Relaxed structures: amorphous Ge30Si16Se41S13

A learned potential made each cell by melting and quenching, and DFT then relaxed it at 0 K.

A cell of the glass, with its volume free (30 Ge, 13 S, 41 Se and 16 Si atoms), relaxed in r2SCAN+rVV10:
100
Lattice="14.025 0 0 0 14.025 0 0 0 14.025" pbc="T T T"
Se 7.076 8.893 0.062
Se 7.504 13.353 0.085
Se 10.587 9.247 0.19
Ge 7.079 4.803 0.368
Ge 1.899 7.195 0.495
Se 13.148 12.089 0.453
Ge 9.43 3.916 0.708
Ge 9.753 13.21 0.941
Ge 5.899 6.971 1.037
Ge 12.826 9.694 1.092
Se 12.621 1.944 1.176
S 4.451 11.667 1.302
S 2.26 0.577 1.564
Se 6.145 2.876 1.566
Se 10.524 5.868 1.564
Ge 10.258 1.614 1.683
Se 0.958 5.317 1.682
Si 6.367 12.429 1.826
Se 2.073 8.621 2.495
Si 3.484 13.178 2.489
S 7.455 10.924 2.776
Si 0.968 6.835 3.34
Ge 9.405 12.065 3.301
Se 5.526 0.031 3.378
Ge 5.13 7.362 3.643
Ge 13.061 9.96 3.651
Se 10.489 9.825 3.767
Se 12.818 7.407 3.901
Se 10.63 1.456 4.093
Se 1.999 12.566 4.092
Se 8.906 4.675 4.332
Se 5.094 4.99 4.559
Se 7.31 7.795 4.769
Si 9.153 2.676 5.319
Se 1.799 5.971 5.293
S 4.988 10.742 5.259
Si 7.069 5.652 5.37
Ge 6.108 12.73 5.477
Ge 3.412 7.864 5.773
Si 3.035 11.377 5.789
Ge 8.684 12.793 5.803
S 7.235 1.836 5.863
Se 2.271 2.336 6.107
Se 12.448 4.612 6.06
Si 10.299 9.995 6.128
Se 1.667 9.58 6.165
Ge 13.526 6.825 6.298
S 8.34 10.598 6.53
Se 11.908 11.348 6.946
Se 10.607 7.924 6.956
S 9.987 2.647 7.297
Ge 4.919 13.783 7.376
Ge 4.242 2.147 7.487
Se 7.253 5.474 7.693
Se 2.921 12.534 7.748
Si 8.203 1.615 7.782
Ge 12.628 9.082 7.943
Si 13.09 4.067 8.15
Si 1.384 2.626 8.166
Se 3.826 7.07 8.152
Ge 6.25 7.891 8.17
S 13.372 1.954 8.321
Se 8.677 13.537 8.5
S 1.032 4.715 8.634
Ge 5.301 4.09 8.794
Ge 2.714 9.098 9.375
Ge 6.375 13.473 9.393
Se 11.526 5.152 9.469
Se 2.91 1.787 9.598
Se 6.948 2.243 9.561
Ge 6.321 10.974 9.91
S 0.899 7.707 10.045
Ge 11.459 11.465 10.393
Se 11.574 8.975 10.501
Se 0.048 11.347 10.584
Se 6.027 7.318 10.703
Se 8.473 10.13 10.817
Si 13.78 9.093 11.136
Si 12.155 4.707 11.599
Ge 3.979 8.701 11.585
S 12.179 0.271 11.833
Ge 3.75 4.818 11.824
Se 4.914 10.936 11.801
Se 13.918 3.307 11.908
Se 9.094 6.532 12.039
Si 7.666 8.355 11.979
Se 6.171 3.973 12.215
Se 10.415 3.317 12.443
Se 4.702 0.514 12.765
S 12.544 6.416 12.795
Ge 1.011 12.363 12.762
Si 12.345 2.007 12.976
Ge 11.22 12.467 12.957
Ge 2.32 1.078 13.228
Ge 4.04 6.878 13.344
Ge 0.344 8.791 13.444
Se 2.151 10.339 13.459
Si 5.037 2.542 13.653
Si 10.651 7.048 13.65
S 3.114 3.461 13.795

A cell of the glass, with its volume free (30 Ge, 13 S, 41 Se and 16 Si atoms), relaxed in r2SCAN+rVV10:
100
Lattice="13.9694 0 0 0 13.9694 0 0 0 13.9694" pbc="T T T"
Se 2.836 13.117 0.047
Ge 12.621 10.407 0.111
Se 11.983 3.314 0.264
S 0.28 6.061 0.266
Ge 4.565 10.159 0.527
Ge 2.26 2.823 0.615
S 6.196 11.725 0.786
Si 7.275 7.683 1.28
Se 5.056 8.053 1.536
Ge 2.591 11.204 1.507
Ge 5.447 3.14 1.757
S 8.553 9.321 1.8
Ge 0.647 4.507 1.959
S 10.878 5.728 2.187
Se 8.988 2.53 2.279
Ge 1.128 9.15 2.352
Se 12.986 10.645 2.482
Se 3.368 1.901 2.737
Se 7.241 5.882 2.705
Si 9.229 4.751 2.97
Se 2.65 5.6 2.952
Ge 11.548 8.439 3.16
Ge 12.591 4.971 3.77
Si 2.798 11.729 3.825
Si 3.093 3.727 4.156
Se 13.447 7.22 4.152
S 2.065 9.812 4.44
Si 9.206 2.185 4.516
Se 1.341 13.455 4.496
S 6.236 9.051 4.777
Se 9.295 11.13 4.848
S 10.863 0.864 4.862
Se 4.697 12.365 5.012
Se 9.445 4.351 5.225
Se 4.932 4.261 5.277
Ge 3.933 6.596 5.321
Se 7.313 1.24 5.401
Ge 10.941 9.409 5.43
S 1.535 3.024 5.493
Si 7.891 9.695 5.891
Ge 4.704 10.031 6.298
Ge 13.838 12.215 6.332
Ge 3.067 13.838 6.372
S 1.905 6.362 6.58
Se 9.252 8.018 6.573
Si 10.924 0.473 6.989
Si 1.76 4.375 7.145
Ge 12.459 9.981 7.352
Si 7.669 2.13 7.456
Se 13.085 0.349 7.577
Se 6.782 10.801 7.644
Se 2.014 11.811 7.587
Se 6.838 4.214 7.882
Se 4.843 7.244 7.911
Se 9.538 12.904 7.933
Se 9.981 2.41 7.977
Se 12.609 7.576 8.23
Se 13.77 4.003 8.28
Ge 0.718 9.015 8.342
Se 3.332 3.752 8.755
Ge 10.992 11.243 8.927
Se 6.73 0.862 9.025
Ge 8.834 5.387 9.011
Si 3.783 5.906 9.43
Ge 6.89 7.173 9.419
Ge 6.712 9.685 9.916
Ge 9.214 9.917 10.112
Ge 2.063 12.046 10.104
Se 1.646 0.496 10.172
Ge 9.129 1.293 10.217
Ge 6.196 3.307 10.281
Si 0.464 4.909 10.254
Se 1.839 6.75 10.369
Ge 4.455 11.073 10.451
S 9.885 7.862 10.571
Ge 12.186 8.211 10.644
Ge 0.144 10.415 10.573
Ge 12.381 12.152 10.663
Se 11.975 1.865 10.818
Si 13.572 0.19 11.04
Se 8.563 3.738 11.074
Se 5.4 5.961 11.05
Se 12.38 5.515 11.153
Se 5.581 13.02 11.414
S 0.985 3.531 11.849
Se 4.125 9.449 12.265
Se 9.039 10.893 12.536
Ge 3.978 2.306 12.561
Ge 11.191 12.043 12.831
Se 0.715 10.051 12.949
Si 13.455 4.595 12.987
Si 11.961 1.372 13.067
S 13.738 0.221 13.22
S 8.014 7.358 13.248
Si 5.083 13.132 13.622
Se 10.226 0.086 13.799
Se 11.499 8.292 13.78
Si 9.331 8.933 13.818
Se 5.969 1.309 13.878
Se 4.112 4.425 13.955

A cell of the glass, with its volume free (30 Ge, 13 S, 41 Se and 16 Si atoms), relaxed in r2SCAN+rVV10:
100
Lattice="13.8541 0 0 0 13.8541 0 0 0 13.8541" pbc="T T T"
Si 6.311 0.016 0.153
S 4.792 12.323 0.225
Ge 2.238 13.576 0.344
Se 12.643 7.233 0.36
Se 8.241 12.658 0.436
Se 8.625 7.658 0.744
Se 13.599 0.882 1.188
Ge 2.478 8.149 1.155
Ge 10.984 1.58 1.302
Ge 4.991 7.729 1.438
Ge 0.514 9.865 1.389
Se 11.659 3.9 1.459
Se 5.937 1.559 1.744
Ge 5.654 5.351 1.864
S 1.642 12.064 2.152
Se 1.57 6.25 2.382
Ge 13.73 3.201 2.513
Se 11.721 11.822 2.505
Si 13.664 13.043 2.739
S 10.626 8.765 3.018
Ge 3.621 5.432 3.295
Se 9.025 5.671 3.465
Se 9.072 0.524 3.606
Se 3.983 10.403 3.585
Si 5.331 8.571 3.675
S 8.095 11.127 3.724
Se 0.359 9.362 3.873
Si 12.113 10.061 3.901
Si 9.931 7.424 4.533
Ge 12.628 2.049 4.623
Se 6.675 3.071 4.642
Se 5.571 13.543 4.636
Se 2.941 3.658 4.743
Si 7.146 9.576 4.846
Si 7.798 12.965 4.86
Se 13.685 13.686 4.91
S 4.292 7.105 4.961
Ge 10.136 2.03 5.163
Ge 8.719 4.132 5.354
Si 4.685 11.583 5.42
S 11.614 6.716 5.672
S 8.578 8.387 5.928
Ge 4.92 3.795 6.105
Se 11.459 10.458 6.117
Ge 2.666 0.487 6.402
S 6.056 10.357 6.516
Ge 5.85 6.114 6.631
Se 13.494 3.136 6.678
S 3.181 12.064 6.81
Si 11.984 8.345 6.987
Se 8.408 12.815 7.04
Ge 9.675 1.002 7.365
Ge 8.446 5.542 7.449
Ge 13.805 11.09 7.38
Se 4.74 1.77 7.517
Se 0.305 8.379 7.654
Se 11.789 13.83 8.094
Si 13.318 1.608 8.334
Ge 7.338 3.427 8.481
Se 1.347 0.22 8.632
Se 4.851 7.273 8.606
Se 10.811 8.062 8.902
Se 2.204 4.259 9.127
Se 9.697 4.198 9.192
Ge 9.873 10.51 9.251
S 12.847 11.16 9.471
Ge 8.958 1.847 9.607
Ge 7.255 7.313 9.628
Se 7.35 9.821 9.636
Ge 3.884 2.425 9.729
Ge 13.092 8.948 9.994
S 13.027 2.464 10.288
Se 4.29 12.669 10.266
Se 5.732 4.013 10.373
Ge 3.942 5.829 10.523
S 13.369 6.017 10.606
Si 0.479 4.098 10.689
Ge 2.472 10.769 10.725
Se 8.544 12.895 10.663
Ge 2.438 0.438 11.045
Se 9.994 6.163 11.686
Ge 10.047 10.174 11.83
Ge 7.592 10.887 11.915
Se 6.288 6.976 12.047
S 4.192 9.712 12.03
Se 6.158 1.306 12.134
Si 5.215 11.536 12.102
Se 1.191 12.198 12.346
Si 0.211 6.272 12.638
Se 2.033 7.598 12.583
Si 9.695 13.37 12.575
Se 10.469 1.593 12.687
Se 0.853 4.052 12.931
Se 11.364 11.855 12.873
Si 8.165 6.034 13.008
Ge 10.624 8.03 13.056
Ge 6.482 8.924 13.645
Se 8.127 3.911 13.743
Si 6.004 2.95 13.757
Se 4.285 4.353 13.803

A cell of the glass, with its volume free (30 Ge, 13 S, 41 Se and 16 Si atoms), relaxed in r2SCAN+rVV10:
100
Lattice="13.8215 0 0 0 13.8215 0 0 0 13.8215" pbc="T T T"
Se 9.641 9.857 0.08
Ge 6.201 10.434 0.287
Se 6.562 7.959 0.367
Se 9.245 2.652 0.661
Se 0.936 12.903 0.847
Se 11.018 12.97 0.814
Se 9.828 6.235 0.877
Ge 1.576 10.489 0.936
Si 11.994 7.004 1.078
Si 8.65 8.158 1.186
Ge 13.534 5.193 1.392
Ge 4.002 10.505 1.592
Si 2.945 13.73 1.566
Si 10.597 1.209 1.829
Se 1.441 6.94 1.895
Se 12.704 1.78 2.243
Ge 9.883 11.017 2.241
Se 6.206 1.247 2.342
Se 7.251 11.548 2.345
Se 4.785 4.809 2.404
S 2.654 1.789 2.61
Si 8.14 2.418 2.661
Si 4.56 2.614 3.01
S 11.931 7.812 3.089
Se 0.527 10.433 3.141
Se 3.919 12.374 3.079
Se 4.806 8.693 3.178
Si 0.181 8.238 3.34
S 8.569 8.456 3.368
Ge 12.375 3.941 3.451
S 9.408 0.98 3.577
Si 6.851 9.706 3.659
S 8.114 4.141 3.92
Si 6.128 4.838 4.28
Ge 11.475 11.797 4.679
Se 0.498 3.117 5
S 0.858 7.46 5.22
Se 4.722 3.181 5.321
S 6.45 6.477 5.452
Se 9.278 12.355 5.569
Ge 4.667 8.25 5.749
Se 5.511 13.512 5.663
Se 13.399 13.313 5.879
Se 6.69 9.864 5.967
Se 2.73 10.571 5.983
Ge 11.502 9.472 6.051
S 11.035 2.419 6.245
Si 12.998 1.75 6.342
Si 1.315 8.945 6.689
Si 5.8 1.604 6.838
S 7.805 2.04 7.167
Ge 1.056 4.331 7.292
Ge 10.206 11.131 7.322
Ge 5.757 11.915 7.429
Se 12.762 5.678 7.475
S 13.392 9.906 7.527
S 9.176 5.509 7.956
Se 2.413 7.43 8.08
Ge 13.716 12.275 8.179
Ge 3.492 11.177 8.29
Ge 11.358 3.377 8.431
Se 4.382 1.933 8.54
Se 13.764 2.206 8.455
Ge 2.212 13.371 8.545
Se 7.692 12.279 8.785
Se 7.78 8.715 8.979
Ge 11.294 12.569 9.032
Se 5.589 5.684 9.133
Ge 7.908 0.93 9.259
Ge 10.468 1.103 9.418
Si 9.245 7.046 9.382
Ge 7.825 4.344 9.58
Ge 12.803 6.466 9.726
Se 11.174 8.185 9.715
Ge 3.914 9.38 10.015
Ge 1.162 7.498 10.139
Se 2.466 4.187 10.214
Ge 5.642 1.114 10.582
Ge 6.459 7.597 10.769
Se 1.424 9.745 10.834
Se 4.929 11.599 10.916
Si 4.584 4.732 10.951
Se 1.583 13.389 10.975
Se 10.993 11.411 11.147
Se 8.559 6.074 11.345
Se 12.459 4.695 11.365
S 10.932 1.348 11.647
Ge 2.916 1.685 11.737
Si 2.01 5.941 11.772
Ge 7.322 11.074 11.809
Se 5.895 3.251 11.999
Ge 10.109 13.257 12.357
S 4.012 6.176 12.474
Ge 3.055 11.992 12.497
Se 7.762 13.396 12.585
Si 0.418 4.631 12.916
Se 12.627 8.43 13.215
Se 1.114 2.513 13.286
Ge 1.236 8.335 13.341
Se 4.274 0.153 13.545

A cell of the glass, with its volume free (30 Ge, 13 S, 41 Se and 16 Si atoms), relaxed in r2SCAN+rVV10:
100
Lattice="13.8823 0 0 0 13.8823 0 0 0 13.8823" pbc="T T T"
Se 12.998 12.734 0.011
Ge 1.804 7.987 0.088
S 7.438 1.111 0.17
Ge 2.968 3.877 0.233
Ge 12.746 2.58 0.363
Ge 11.408 9.594 0.359
S 6.651 4.293 0.694
Ge 6.425 8.767 0.698
Ge 1.344 5.666 0.93
Ge 2.598 0.606 1.014
Se 4.387 7.205 1.031
Se 10.485 2.077 1.059
Ge 12.931 4.909 1.084
Se 5.024 11.08 1.324
Ge 0.067 0.728 1.388
Si 2.684 11.155 1.519
Ge 11.384 11.82 1.625
Si 9.047 7.175 1.988
Se 1.536 9.313 2.119
Se 3.113 2.651 2.284
Se 11.134 8.136 2.415
S 9.368 5.303 2.891
Se 7.525 8.553 2.897
Si 10.673 1.159 3.116
Ge 11.642 5.722 3.074
Se 2.32 12.67 3.105
Si 3.92 6.584 3.201
Se 1.755 5.946 3.306
Se 8.96 13.534 3.308
S 12.713 0.385 3.448
Se 5.4 4.918 3.68
Ge 12.887 11.746 3.777
Se 6.29 1.975 4.709
Se 4.392 8.107 4.848
Se 10.065 2.532 4.875
Si 8.345 1.033 5.058
Se 10.796 11.312 5.138
Se 13.26 8.326 5.188
Se 13.715 3.79 5.376
Ge 5.609 6.214 5.609
Se 2.736 0.73 5.746
Ge 11.968 5.403 5.696
Ge 7.313 10.426 5.801
Ge 0.583 12.437 5.915
Se 2.514 10.641 6.093
Ge 5.094 0.643 6.304
S 7.706 6.38 6.381
Si 11.749 9.704 6.352
Si 0.883 9.142 6.727
Ge 6.459 12.552 6.835
Se 8.409 0.11 7.122
Se 12.557 0.622 7.093
Si 13.391 2.698 7.398
S 4.772 5.307 7.47
S 1.935 7.446 7.5
Se 10.25 8.515 7.531
Ge 8.787 10.471 7.829
Se 13.351 10.605 7.817
Si 2.562 1.063 8.016
Si 6.823 5.374 8.038
Se 6.479 9.367 8.065
S 7.717 3.452 8.357
Se 4.73 1.469 8.545
S 1.362 2.748 8.551
Se 11.835 3.757 8.64
Ge 3.176 11.289 8.572
Ge 11.188 1.356 9.119
Ge 5.678 11.542 9.093
Se 1.702 13.109 9.154
Si 1.542 7.576 9.588
Se 13.281 6.854 9.674
S 7.076 6.157 10.018
Ge 9.107 11.448 10.229
Se 1.917 9.76 10.329
Si 7.445 4.074 10.363
Se 8.155 13.706 10.508
Se 2.98 6.314 10.762
Se 13.011 0.848 10.866
S 10.425 7.883 10.913
Se 11.365 11.556 10.894
Ge 5.431 10.009 11.193
Se 5.645 3.014 11.393
Si 12.303 7.298 11.716
Se 9.078 3.511 11.813
Ge 13.577 3.093 11.858
Ge 7.818 10.213 11.931
Ge 3.515 8.403 11.967
S 5.022 13.498 12.321
Ge 11.173 13.693 12.258
Se 2.049 2.269 12.57
Si 7.156 13.496 12.563
Ge 9.534 8.679 12.801
Se 13.363 8.986 12.859
Si 4.561 11.508 12.929
Se 11.63 5.604 13.041
Si 7.223 2.963 13.08
Ge 4.983 5.176 13.155
Se 2.273 11.61 13.159
Se 8.091 11.783 13.738
S 8.486 6.936 13.809

A cell of the glass, with its volume free (30 Ge, 13 S, 41 Se and 16 Si atoms), relaxed in r2SCAN+rVV10:
100
Lattice="13.7134 0 0 0 13.7134 0 0 0 13.7134" pbc="T T T"
Se 0.245 0.256 0.154
Se 1.566 5.516 0.157
Se 9.671 9.352 0.219
Se 6.876 11.994 0.216
Se 2.252 9.189 0.574
Si 2.432 0.497 0.811
Se 11.737 3.681 0.818
Se 12.476 7.709 0.971
Se 6.096 8.595 1.178
Si 1.023 7.38 1.271
Si 8.644 12.96 1.363
Ge 12.546 10.249 1.64
S 2.737 2.379 1.794
Ge 5.069 10.803 1.888
Ge 11.66 12.744 2.004
S 7.611 0.878 2.146
Se 9.32 5.987 2.101
Ge 11.853 5.428 2.556
Se 2.815 12.833 2.601
Se 6.187 3.996 2.663
Ge 10.008 9.56 2.707
Ge 4.507 6.04 2.931
S 9.537 11.897 3.01
Ge 13.572 2.817 3.292
Ge 11.526 1.269 3.519
Se 1.242 6.847 3.487
Si 2.866 1.194 3.599
Ge 8.491 4.217 3.595
S 3.552 9.483 3.75
Se 0.068 10.553 3.717
Ge 9.044 1.709 3.796
Ge 7.772 8.919 3.892
S 6.422 10.965 4.085
Si 1.526 8.94 4.319
Ge 6.217 7.061 4.564
Si 5.258 3.405 4.741
Se 3.392 4.633 4.677
Se 4.838 1.168 4.765
Se 11.611 3.549 4.903
Se 1.09 1.439 4.966
Si 4.865 10.138 5.301
Se 11.52 13.544 5.471
Ge 7.927 5.558 5.573
Se 11.584 7.079 5.652
Ge 11.233 9.646 5.694
Ge 9.026 13.587 5.673
Se 8.773 9.253 6.163
Se 6.635 3.732 6.517
Se 1.19 8.726 6.539
Se 5.455 8.381 6.567
S 0.61 4.928 6.708
Se 3.736 11.592 6.714
Ge 12.758 3.041 7.052
Ge 9.469 6.919 7.119
Se 0.529 12.505 7.611
Se 9.218 1.24 7.753
Ge 12.812 6.537 7.788
Ge 3.128 9.131 8.018
S 2.611 2.462 8.197
Se 11.141 4.601 8.22
S 3.529 5.787 8.185
Se 7.316 11.637 8.272
S 5.519 0.77 8.394
Si 1.867 4.425 8.415
Se 11.318 10.066 8.426
Si 5.195 12.391 8.444
Si 7.58 0.169 8.796
Ge 12.833 0.581 8.795
Si 13.259 11.113 9.043
S 6.391 6.713 9.319
Ge 1.362 1.415 9.821
Se 1.085 9.689 9.933
S 8.214 3.911 9.97
Si 4.51 5.955 10.092
Ge 0.517 4.641 10.397
Se 9.7 7.225 10.394
Se 4.221 11.626 10.354
Ge 11.681 4.697 10.71
Se 12.471 12.45 10.813
Ge 10.772 9.378 10.925
Se 8.043 0.273 11.037
Si 7.54 7.475 10.975
Ge 2.678 13.348 11.044
Se 11.28 2.243 11.16
Si 9.039 2.329 11.176
Se 4.789 3.927 11.184
Se 3.511 7.563 11.353
Se 7.011 9.651 11.354
Ge 13.273 8.503 11.548
Se 1.34 2.857 11.727
Si 6.975 4.367 11.66
Ge 1.285 6.592 11.713
Ge 0.771 12.275 12.203
S 7.062 6.265 12.661
S 3.819 0.3 12.928
Se 8.054 3.023 13.212
Ge 0.265 10.131 13.29
Ge 10.009 5.031 13.491
Si 7.489 9.78 13.588
Se 10.384 13.312 13.696
